Relaxed structures from a DFT study of O2 adsorbed on Co/Si-terminated CoSi2(110)

They can include metastable forms and reference structures, such as a clean host or a free molecule. Learned potentials proposed many of the starting structures, and made any amorphous part.

A slab (Co30O2Si60), relaxed in rev-vdW-DF2 with the first 54 atoms held:
92
Lattice="11.3475 0 0 -3.7825 10.6985 0 0 0 22.5" pbc="T T F"
Co 0 0 6
Si 6.935 0.446 6
Si 9.456 1.337 6
Co 5.043 1.783 6
Si 0.63 2.229 6
Si 3.152 3.12 6
Co -1.261 3.566 6
Si 5.674 4.012 6
Si 8.195 4.904 6
Co 3.783 5.349 6
Si -0.63 5.795 6
Si 1.891 6.687 6
Co -2.522 7.132 6
Si 4.413 7.578 6
Si 6.935 8.47 6
Co 2.522 8.915 6
Si -1.891 9.361 6
Si 0.63 10.253 6
Si 1.261 0.446 7.891
Co 8.195 0.892 7.891
Si 3.783 1.337 7.891
Si 6.304 2.229 7.891
Co 1.891 2.675 7.891
Si 8.826 3.12 7.891
Si 0 4.012 7.891
Co 6.935 4.458 7.891
Si 2.522 4.904 7.891
Si 5.043 5.795 7.891
Co 0.63 6.241 7.891
Si 7.565 6.687 7.891
Si -1.261 7.578 7.891
Co 5.674 8.024 7.891
Si 1.261 8.47 7.891
Si 3.782 9.361 7.891
Co -0.63 9.807 7.891
Si 6.304 10.253 7.891
Co 0 0 9.783
Si 6.935 0.446 9.783
Si 9.456 1.337 9.783
Co 5.043 1.783 9.783
Si 0.63 2.229 9.783
Si 3.152 3.12 9.783
Co -1.261 3.566 9.783
Si 5.674 4.012 9.783
Si 8.195 4.904 9.783
Co 3.783 5.349 9.783
Si -0.63 5.795 9.783
Si 1.891 6.687 9.783
Co -2.522 7.132 9.783
Si 4.413 7.578 9.783
Si 6.935 8.47 9.783
Co 2.522 8.915 9.783
Si -1.891 9.361 9.783
Si 0.63 10.253 9.783
Co 6.93 4.467 11.605
Co 0.63 6.241 11.647
Co 5.679 8.015 11.605
Si 1.272 0.447 11.667
Co 8.195 0.892 11.749
Si 3.771 1.336 11.667
Si 6.289 2.247 11.701
Co 1.873 2.679 11.655
Si 8.822 3.141 11.702
Si -0.004 4.014 11.675
Si 2.535 4.908 11.691
Si 5.034 5.792 11.709
Si 7.575 6.69 11.709
Si -1.275 7.574 11.691
Si 1.265 8.467 11.675
Si 3.787 9.341 11.702
Co -0.613 9.803 11.655
Si 6.319 10.235 11.701
Si 6.846 0.421 13.496
Si 9.545 1.363 13.496
Co 4.952 1.806 13.526
Si 3.119 3.159 13.531
Co -1.221 3.639 13.536
Si 5.713 4.021 13.538
Si 8.148 4.879 13.543
Si -0.637 5.84 13.527
Si 1.898 6.642 13.527
Si 4.461 7.603 13.543
Si 6.895 8.461 13.538
Co 2.482 8.843 13.536
Si -1.859 9.323 13.531
Co -3.691 10.676 13.526
Si 0.605 2.226 13.581
Co 3.785 5.352 13.578
Co 8.823 7.129 13.578
Si 0.656 10.256 13.581
O 7.481 0.661 15.061
O 8.91 1.122 15.061

A slab (Co30O2Si60), relaxed in rev-vdW-DF2 with the first 54 atoms held:
92
Lattice="11.3475 0 0 -3.7825 10.6985 0 0 0 22.5" pbc="T T F"
Co 0 0 6
Si 6.935 0.446 6
Si 9.456 1.337 6
Co 5.043 1.783 6
Si 0.63 2.229 6
Si 3.152 3.12 6
Co -1.261 3.566 6
Si 5.674 4.012 6
Si 8.195 4.904 6
Co 3.783 5.349 6
Si -0.63 5.795 6
Si 1.891 6.687 6
Co -2.522 7.132 6
Si 4.413 7.578 6
Si 6.935 8.47 6
Co 2.522 8.915 6
Si -1.891 9.361 6
Si 0.63 10.253 6
Si 1.261 0.446 7.891
Co 8.195 0.892 7.891
Si 3.783 1.337 7.891
Si 6.304 2.229 7.891
Co 1.891 2.675 7.891
Si 8.826 3.12 7.891
Si 0 4.012 7.891
Co 6.935 4.458 7.891
Si 2.522 4.904 7.891
Si 5.043 5.795 7.891
Co 0.63 6.241 7.891
Si 7.565 6.687 7.891
Si -1.261 7.578 7.891
Co 5.674 8.024 7.891
Si 1.261 8.47 7.891
Si 3.782 9.361 7.891
Co -0.63 9.807 7.891
Si 6.304 10.253 7.891
Co 0 0 9.783
Si 6.935 0.446 9.783
Si 9.456 1.337 9.783
Co 5.043 1.783 9.783
Si 0.63 2.229 9.783
Si 3.152 3.12 9.783
Co -1.261 3.566 9.783
Si 5.674 4.012 9.783
Si 8.195 4.904 9.783
Co 3.783 5.349 9.783
Si -0.63 5.795 9.783
Si 1.891 6.687 9.783
Co -2.522 7.132 9.783
Si 4.413 7.578 9.783
Si 6.935 8.47 9.783
Co 2.522 8.915 9.783
Si -1.891 9.361 9.783
Si 0.63 10.253 9.783
Co 8.185 0.892 11.61
Co 6.924 4.454 11.62
Co 0.613 6.253 11.617
Co 5.721 8.001 11.618
Si 1.246 0.479 11.671
Si 3.787 1.341 11.691
Si 6.295 2.228 11.695
Co 1.897 2.695 11.667
Si 8.826 3.125 11.694
Si -0.02 4.011 11.681
Si 2.528 4.938 11.707
Si 5.033 5.795 11.7
Si 7.616 6.668 11.737
Si -1.284 7.552 11.726
Si 1.293 8.452 11.705
Si 3.81 9.338 11.683
Si 6.287 10.242 11.667
Co -0.65 9.789 11.751
Co 11.279 0.006 13.505
Si 9.404 1.357 13.539
Si 0.565 2.206 13.506
Si 3.205 3.147 13.506
Si 8.116 4.871 13.54
Si -2.008 9.398 13.527
Si 0.784 10.263 13.463
Si 6.992 0.441 13.559
Co 5.066 1.79 13.563
Co 10.058 3.596 13.575
Si 5.699 4.051 13.562
Co 3.779 5.393 13.575
Si -0.473 5.714 13.562
Si 1.828 6.662 13.586
Si 4.558 7.594 13.581
Si 6.912 8.447 13.584
Co 2.604 8.87 13.56
Co -2.439 7.062 13.701
O -1.258 9.143 15.056
O -1.516 7.69 15.161
